Relaxed structures from a DFT study of interstitial Ni at the Ga core of the 30° Shockley partial in GaAs (F-43m)

They can include metastable forms and reference structures, such as a clean host or a free molecule. Learned potentials proposed many of the starting structures, and made any amorphous part.

The defect in the dipole's cell (As288Ga288Ni, charge +2), relaxed in r2SCAN:
577
Lattice="21.4436 -19.6645 0.9696 20.3312 19.6645 -0.8532 0 0 16.0337" pbc="T T T"
As 12.491 9.406 -0.363
Ga 14.817 10.238 -0.264
Ga 28.719 10.225 -0.277
As 14.832 12.716 -0.265
As 17.195 6.137 -0.186
Ga 26.448 6.948 -0.179
As 19.485 9.4 -0.171
As 26.421 9.395 -0.199
Ga 21.801 10.211 -0.158
Ga 17.173 13.503 -0.166
Ga 24.112 13.479 -0.153
As 21.909 2.856 -0.056
Ga 17.261 3.686 -0.112
Ga 24.208 3.676 -0.069
As 24.147 6.127 -0.137
Ga 19.513 6.946 -0.147
As 21.801 12.666 -0.134
As 24.135 15.933 -0.086
As 17.228 15.966 -0.104
Ga 19.572 16.786 -0.052
As 12.972 -0.454 0.145
As 19.726 -0.41 0.074
Ga 15.217 0.417 0.059
Ga 22.026 0.405 0.062
Ga 12.986 -2.914 0.29
Ga 26.834 -2.871 0.265
As 29.275 -6.953 0.41
As 31.608 -3.62 0.421
Ga 10.726 -6.3 0.472
Ga 31.6 -6.107 0.501
As 10.755 -3.893 0.477
As 8.39 -7.007 0.598
Ga 6.099 -2.901 0.716
Ga 33.956 -2.833 0.793
As 6.143 -0.428 0.854
Ga 3.909 0.447 0.955
As 41.222 -0.413 1.067
Ga 38.948 0.449 1.121
As 34.02 -0.37 1.215
As 4.228 2.888 1.198
Ga 6.589 3.687 1.265
As 6.639 6.143 1.37
Ga 34.459 3.83 1.563
As 34.521 6.251 1.559
Ga 8.983 6.924 1.559
Ga 11.323 10.242 1.616
As 11.43 2.809 1.684
As 32.175 3.032 1.725
As 13.689 6.131 1.721
Ga 29.886 7.033 1.724
As 29.884 9.461 1.718
As 9.583 -0.621 1.764
Ga 13.745 3.675 1.801
As 27.612 6.148 1.822
Ga 16.013 6.956 1.796
As 15.992 9.418 1.757
As 22.958 9.394 1.845
Ga 18.318 10.222 1.824
Ga 25.266 10.207 1.815
As 18.329 12.682 1.843
As 25.259 12.657 1.835
As 18.434 2.861 1.918
As 25.371 2.862 1.945
Ga 20.744 3.677 1.937
Ga 27.659 3.697 1.902
As 20.678 6.129 1.868
Ga 22.989 6.942 1.868
Ga 20.653 13.493 1.875
As 20.7 15.95 1.946
Ga 23.022 16.778 1.942
As 29.99 -0.41 2.029
As 16.282 -0.41 2.12
As 23.194 -0.418 2.082
Ga 11.767 0.397 2.078
Ga 18.581 0.414 2.081
Ga 25.478 0.411 2.072
As 18.754 -16.762 2.205
Ga 21.071 -15.939 2.169
As 21.117 -13.487 2.25
As 21.035 -3.68 2.201
Ga 16.408 -2.861 2.222
Ga 23.343 -2.868 2.21
Ga 23.438 -12.675 2.262
Ga 16.507 -12.636 2.32
As 16.503 -10.194 2.34
As 23.45 -10.221 2.292
Ga 18.814 -9.388 2.295
Ga 25.774 -9.415 2.337
As 25.758 -6.958 2.314
As 18.785 -6.94 2.279
Ga 21.097 -6.13 2.264
As 14.115 -3.696 2.31
As 28.034 -3.686 2.303
Ga 14.154 -6.147 2.356
Ga 28.08 -6.145 2.388
Ga 9.554 -3.008 2.408
Ga 30.346 -2.828 2.35
Ga 32.092 0.691 2.415
As 30.446 -10.264 2.486
Ga 11.871 -9.423 2.477
As 11.858 -6.985 2.5
As 32.784 -6.943 2.534
Ga 7.232 -6.203 2.619
Ga 35.124 -6.153 2.715
As 7.248 -3.758 2.668
Ga 7.494 0.414 2.744
As 35.183 -3.688 2.765
Ga 37.539 -2.883 2.886
As 2.835 -0.422 2.958
Ga 0.559 0.432 3.008
As 37.784 -0.422 3.084
Ga 35.527 0.431 3.165
As 7.799 2.826 3.259
As 35.626 2.897 3.461
Ga 10.172 3.583 3.61
As 10.164 6.068 3.595
Ga 33.367 7.03 3.586
As 12.491 9.401 3.645
As 31.047 6.279 3.716
Ga 12.492 6.925 3.699
Ga 28.73 10.233 3.746
As 14.928 2.856 3.849
Ga 31.069 3.869 3.75
As 17.187 6.133 3.819
Ga 26.456 6.957 3.832
As 19.483 9.403 3.833
As 26.427 9.406 3.814
Ga 14.822 10.216 3.754
Ga 21.801 10.216 3.849
As 14.843 12.68 3.761
As 28.837 2.869 3.887
Ga 17.252 3.678 3.898
Ga 24.215 3.68 3.943
As 24.155 6.131 3.876
Ga 19.507 6.946 3.86
As 21.808 12.674 3.872
Ga 17.173 13.49 3.851
Ga 24.124 13.491 3.854
As 24.173 15.95 3.919
As 17.23 15.951 3.924
As 21.916 2.86 3.956
Ga 19.562 16.779 3.964
As 19.765 -0.41 4.084
As 26.617 -0.422 4.104
Ga 15.06 0.413 4.093
Ga 22.056 0.411 4.08
Ga 28.893 0.391 4.061
As 22.198 -16.774 4.165
Ga 17.597 -15.929 4.221
Ga 24.527 -15.946 4.179
As 17.574 -3.681 4.224
As 24.523 -3.691 4.234
Ga 19.874 -2.861 4.197
As 12.735 -0.433 4.201
As 17.647 -13.479 4.299
As 24.59 -13.493 4.268
Ga 19.962 -12.665 4.262
Ga 26.922 -12.685 4.333
As 19.967 -10.213 4.294
Ga 22.285 -9.402 4.292
As 15.325 -6.949 4.346
As 22.261 -6.949 4.277
Ga 17.629 -6.13 4.285
Ga 24.58 -6.144 4.303
Ga 12.938 -2.88 4.303
Ga 26.836 -2.868 4.274
As 26.949 -10.224 4.354
Ga 15.349 -9.392 4.358
As 29.291 -6.939 4.413
As 31.647 -3.589 4.404
As 13.045 -10.211 4.452
Ga 29.283 -9.415 4.463
Ga 10.666 -6.134 4.494
Ga 31.618 -6.079 4.499
As 10.634 -3.657 4.502
As 8.38 -6.987 4.616
Ga 6.165 -2.904 4.718
Ga 34.031 -2.858 4.776
As 6.412 -0.44 4.813
Ga 4.089 0.419 4.928
Ga 32.242 0.663 4.895
As 34.385 -0.43 5.15
As 41.162 -0.42 5.091
Ga 38.889 0.434 5.147
As 4.253 2.874 5.197
Ga 6.602 3.675 5.259
As 6.648 6.137 5.366
Ga 34.514 3.784 5.496
As 34.539 6.216 5.55
Ga 8.987 6.923 5.559
Ga 11.323 10.244 5.621
As 11.386 2.784 5.715
As 32.242 2.979 5.681
As 13.676 6.111 5.733
As 29.89 9.438 5.74
Ga 13.723 3.649 5.818
As 27.617 6.143 5.832
Ga 16.007 6.934 5.807
Ga 29.903 7.001 5.754
As 15.994 9.392 5.77
Ga 18.318 10.212 5.834
Ga 25.261 10.204 5.825
As 18.436 2.865 5.924
Ga 20.745 3.68 5.943
Ga 27.672 3.691 5.872
As 20.676 6.132 5.875
Ga 22.986 6.943 5.874
As 22.953 9.394 5.854
As 18.334 12.671 5.854
As 25.25 12.652 5.85
Ga 20.656 13.491 5.882
Ga 23.028 16.784 5.939
As 30.257 -0.353 6.012
As 25.382 2.858 5.956
As 20.708 15.948 5.951
As 16.302 -0.415 6.07
As 23.207 -0.416 6.11
Ga 18.591 0.416 6.058
Ga 25.5 0.408 6.103
As 18.728 -16.772 6.203
Ga 21.047 -15.941 6.175
As 21.037 -3.679 6.214
Ga 16.408 -2.866 6.217
Ga 23.346 -2.868 6.219
As 21.108 -13.489 6.257
Ga 23.429 -12.669 6.269
Ga 16.511 -12.645 6.32
As 23.45 -10.215 6.299
Ga 18.815 -9.391 6.304
Ga 25.777 -9.407 6.346
As 18.786 -6.942 6.292
As 25.771 -6.948 6.32
Ga 21.097 -6.131 6.275
As 14.116 -3.702 6.289
As 28.071 -3.665 6.3
Ga 30.394 -2.796 6.331
Ga 11.626 0.385 6.274
As 16.505 -10.201 6.351
As 11.86 -6.992 6.445
Ga 14.157 -6.152 6.351
Ga 28.098 -6.129 6.389
As 30.448 -10.265 6.49
Ga 11.87 -9.429 6.457
As 32.783 -6.942 6.538
Ga 7.222 -6.211 6.643
Ga 9.519 -3.007 6.627
Ga 35.127 -6.17 6.73
As 7.22 -3.772 6.715
As 35.186 -3.708 6.783
Ga 37.533 -2.881 6.908
As 2.865 -0.414 6.902
Ga 7.35 0.433 6.943
Ga 0.578 0.43 6.97
As 37.753 -0.42 7.14
Ga 35.495 0.477 7.149
As 9.515 -0.614 7.254
As 7.76 2.851 7.286
As 35.627 2.915 7.465
Ga 10.149 3.599 7.632
As 10.154 6.077 7.605
Ga 33.377 7.006 7.578
As 12.49 9.398 7.65
Ga 31.104 3.705 7.734
As 31.088 6.161 7.723
Ga 12.486 6.925 7.706
As 17.191 6.14 7.833
Ga 26.45 6.945 7.836
As 19.48 9.403 7.847
As 26.421 9.393 7.821
Ga 14.826 10.2 7.761
Ga 28.721 10.219 7.752
As 14.851 12.658 7.766
As 14.947 2.855 7.856
As 28.83 2.881 7.892
Ga 17.257 3.688 7.905
Ga 24.213 3.677 7.945
As 24.148 6.128 7.883
Ga 19.509 6.949 7.869
Ga 21.796 10.214 7.86
As 21.796 12.669 7.885
Ga 17.178 13.484 7.86
Ga 24.108 13.482 7.865
As 17.243 15.946 7.933
As 24.13 15.936 7.932
Ga 29.048 0.445 8.002
As 21.912 2.857 7.963
Ga 19.578 16.782 7.974
As 19.73 -0.408 8.097
As 26.744 -0.413 8.093
Ga 15.212 0.417 8.077
Ga 22.032 0.406 8.089
As 22.196 -16.777 8.161
Ga 24.528 -15.951 8.175
Ga 17.604 -15.935 8.231
As 17.559 -3.678 8.234
As 24.538 -3.682 8.237
Ga 19.864 -2.859 8.204
As 12.967 -0.454 8.163
As 17.649 -13.484 8.306
As 24.589 -13.497 8.266
Ga 19.961 -12.666 8.272
Ga 26.924 -12.698 8.334
As 19.971 -10.214 8.302
Ga 22.287 -9.401 8.301
As 22.269 -6.947 8.283
Ga 17.617 -6.13 8.294
Ga 24.588 -6.138 8.306
Ga 12.983 -2.914 8.308
Ga 26.856 -2.867 8.266
As 26.948 -10.233 8.359
Ga 15.337 -9.399 8.364
As 15.31 -6.95 8.356
As 29.288 -6.946 8.419
As 31.637 -3.6 8.412
As 13.028 -10.213 8.456
Ga 29.281 -9.423 8.468
Ga 10.723 -6.3 8.494
Ga 31.616 -6.092 8.507
As 10.753 -3.893 8.496
As 8.389 -7.011 8.622
Ga 6.095 -2.898 8.734
Ga 34.016 -2.885 8.777
As 6.137 -0.426 8.871
Ga 3.901 0.446 8.971
As 34.347 -0.433 9.103
As 41.222 -0.418 9.096
Ga 38.94 0.427 9.144
As 4.222 2.886 9.213
Ga 6.585 3.684 9.28
As 6.635 6.139 9.385
Ga 34.537 3.761 9.524
As 34.539 6.196 9.557
Ga 8.98 6.918 9.574
Ga 11.32 10.232 9.627
As 11.428 2.809 9.701
As 13.687 6.131 9.738
Ga 29.917 6.978 9.729
As 29.895 9.42 9.733
As 9.579 -0.619 9.78
As 32.255 2.938 9.776
Ga 13.743 3.675 9.818
As 27.622 6.142 9.835
Ga 16.012 6.95 9.822
As 15.993 9.409 9.791
Ga 18.318 10.218 9.847
Ga 25.262 10.207 9.83
As 18.431 2.862 9.934
Ga 20.741 3.679 9.95
Ga 27.666 3.693 9.893
As 20.674 6.13 9.884
Ga 22.984 6.944 9.882
As 22.954 9.395 9.861
As 18.331 12.676 9.872
As 25.256 12.657 9.851
Ga 20.653 13.491 9.899
Ga 32.344 0.523 10.043
As 25.382 2.856 9.956
As 20.703 15.949 9.973
Ga 23.023 16.778 9.964
As 16.276 -0.411 10.136
As 23.238 -0.415 10.092
As 30.143 -0.432 10.107
Ga 11.763 0.397 10.095
Ga 18.573 0.414 10.096
Ga 25.542 0.406 10.071
As 18.739 -16.777 10.213
Ga 21.055 -15.946 10.182
As 21.043 -3.678 10.215
Ga 16.406 -2.863 10.238
Ga 23.355 -2.867 10.221
As 21.11 -13.493 10.264
Ga 16.512 -12.652 10.326
Ga 23.432 -12.68 10.276
As 23.447 -10.224 10.307
Ga 18.814 -9.394 10.308
As 25.758 -6.96 10.327
As 18.788 -6.944 10.293
Ga 21.1 -6.13 10.278
As 14.113 -3.7 10.326
As 28.04 -3.692 10.308
As 16.503 -10.208 10.353
Ga 25.772 -9.419 10.351
Ga 14.152 -6.152 10.372
Ga 28.082 -6.154 10.394
Ga 9.551 -3.006 10.425
Ga 30.366 -2.887 10.361
As 30.441 -10.272 10.501
Ga 11.873 -9.436 10.492
As 11.858 -6.995 10.518
As 32.776 -6.957 10.547
Ga 7.228 -6.198 10.635
Ga 35.126 -6.2 10.725
As 7.246 -3.755 10.684
As 35.19 -3.749 10.763
Ga 7.492 0.415 10.759
Ga 37.537 -2.904 10.916
As 2.835 -0.422 10.981
Ga 0.557 0.429 11.031
As 37.803 -0.444 11.141
Ga 35.566 0.432 11.139
As 7.798 2.827 11.274
As 35.652 2.884 11.491
Ga 10.172 3.584 11.627
As 10.163 6.068 11.612
Ga 33.385 6.992 11.583
As 31.072 6.207 11.732
Ga 12.491 6.925 11.716
As 12.489 9.401 11.662
Ga 28.731 10.228 11.745
Ga 31.063 3.777 11.752
As 17.186 6.131 11.842
Ga 26.454 6.955 11.839
As 26.427 9.404 11.824
Ga 14.817 10.221 11.784
As 14.834 12.693 11.794
As 14.927 2.856 11.866
As 28.815 2.882 11.911
Ga 17.251 3.676 11.917
Ga 24.212 3.68 11.948
As 24.153 6.131 11.885
Ga 19.507 6.944 11.879
As 19.484 9.4 11.854
Ga 21.801 10.215 11.868
As 21.81 12.672 11.891
Ga 17.17 13.489 11.877
Ga 24.125 13.491 11.871
As 24.177 15.949 11.937
As 21.915 2.858 11.964
As 17.224 15.952 11.958
Ga 19.559 16.78 11.989
As 19.766 -0.413 12.089
As 26.683 -0.422 12.117
Ga 15.056 0.413 12.109
Ga 22.058 0.408 12.075
Ga 28.962 0.44 12.074
As 22.191 -16.776 12.179
Ga 24.521 -15.951 12.194
Ga 17.616 -15.927 12.239
As 17.575 -3.684 12.238
As 24.531 -3.686 12.248
Ga 19.875 -2.864 12.208
As 12.732 -0.433 12.217
As 17.65 -13.478 12.315
As 24.582 -13.499 12.283
Ga 19.965 -12.664 12.278
Ga 26.914 -12.697 12.349
As 19.968 -10.212 12.309
Ga 22.286 -9.401 12.308
As 22.264 -6.947 12.292
Ga 17.628 -6.135 12.299
Ga 24.584 -6.142 12.318
Ga 12.937 -2.881 12.318
Ga 26.85 -2.875 12.285
As 26.935 -10.24 12.37
Ga 15.347 -9.403 12.369
As 15.324 -6.958 12.359
As 29.254 -6.979 12.43
As 31.547 -3.697 12.433
As 13.047 -10.24 12.461
Ga 29.265 -9.444 12.479
Ga 31.574 -6.16 12.52
Ga 10.666 -6.136 12.506
As 10.634 -3.658 12.517
As 33.757 -0.482 12.52
As 8.38 -6.991 12.623
Ga 33.878 -2.923 12.645
Ga 6.167 -2.901 12.736
As 6.417 -0.438 12.831
Ga 4.094 0.42 12.945
As 41.162 -0.418 13.124
Ga 38.899 0.46 13.173
As 4.254 2.875 13.212
Ga 6.603 3.676 13.275
As 6.648 6.136 13.383
Ga 34.538 3.784 13.521
As 34.542 6.218 13.574
Ga 8.988 6.922 13.578
Ga 11.326 10.24 13.642
As 11.387 2.786 13.732
Ga 29.896 7.007 13.74
As 29.888 9.442 13.736
As 32.226 3.065 13.781
Ga 13.724 3.65 13.836
As 13.676 6.114 13.751
As 27.61 6.15 13.841
Ga 16.006 6.938 13.829
As 15.993 9.4 13.794
Ga 25.263 10.202 13.838
As 18.438 2.862 13.939
Ga 27.644 3.704 13.909
As 20.678 6.128 13.89
Ga 22.988 6.941 13.888
As 22.955 9.392 13.869
Ga 18.32 10.212 13.853
As 18.336 12.671 13.875
As 25.253 12.65 13.864
Ga 20.658 13.49 13.9
As 25.364 2.858 13.963
Ga 20.746 3.677 13.956
As 20.713 15.948 13.969
Ga 23.033 16.784 13.957
As 16.303 -0.417 14.082
As 23.192 -0.42 14.104
As 30.103 -0.398 14.138
Ga 18.593 0.413 14.067
Ga 25.478 0.408 14.086
Ga 32.248 0.704 14.09
As 18.739 -16.752 14.229
Ga 21.061 -15.934 14.195
As 21.036 -3.681 14.228
Ga 16.408 -2.867 14.231
Ga 23.345 -2.87 14.232
As 21.111 -13.483 14.276
Ga 23.432 -12.669 14.287
Ga 16.518 -12.64 14.336
As 23.448 -10.215 14.317
Ga 18.816 -9.39 14.32
As 25.759 -6.954 14.34
As 18.785 -6.941 14.307
Ga 21.097 -6.132 14.29
As 14.116 -3.704 14.303
As 28.043 -3.681 14.33
Ga 11.629 0.386 14.291
As 16.504 -10.198 14.367
Ga 25.773 -9.413 14.364
Ga 14.158 -6.154 14.364
Ga 28.085 -6.147 14.412
Ga 30.369 -2.855 14.392
As 30.446 -10.266 14.509
Ga 11.872 -9.435 14.462
As 11.861 -6.997 14.455
As 32.77 -6.944 14.561
Ga 9.521 -3.006 14.642
Ga 7.224 -6.212 14.653
Ga 35.092 -6.096 14.731
As 7.223 -3.773 14.729
As 35.109 -3.57 14.751
Ga 37.491 -2.855 14.915
Ni 33.877 -0.722 14.886
As 2.874 -0.414 14.92
Ga 0.593 0.435 14.987
Ga 7.354 0.435 14.96
As 37.711 -0.385 15.148
As 9.519 -0.614 15.272
As 7.762 2.853 15.303
Ga 35.554 0.694 15.449
As 35.652 3.073 15.56
Ga 10.152 3.602 15.65
As 10.156 6.081 15.624
Ga 33.367 7.025 15.599
As 31.051 6.25 15.741
Ga 12.489 6.93 15.726
Ga 31.033 3.828 15.796
As 14.95 2.855 15.873
As 28.794 2.894 15.912
As 26.616 -0.422 16.109
Ga 28.87 0.444 16.067
As 22.205 -16.773 16.18
Ga 24.536 -15.949 16.193
As 17.559 -3.677 16.249
Ga 19.863 -2.86 16.219
Ga 17.657 -15.878 16.265
As 24.591 -13.496 16.284
As 17.663 -13.442 16.331
Ga 19.978 -12.646 16.292
As 19.975 -10.2 16.32
Ga 22.291 -9.396 16.32
As 22.265 -6.945 16.302
Ga 17.618 -6.128 16.31
Ga 24.582 -6.141 16.329
As 24.522 -3.688 16.258
Ga 26.926 -12.698 16.351
As 26.946 -10.235 16.378
Ga 15.338 -9.392 16.381
As 15.31 -6.945 16.372
As 13.026 -10.198 16.47
Ga 29.277 -9.427 16.488
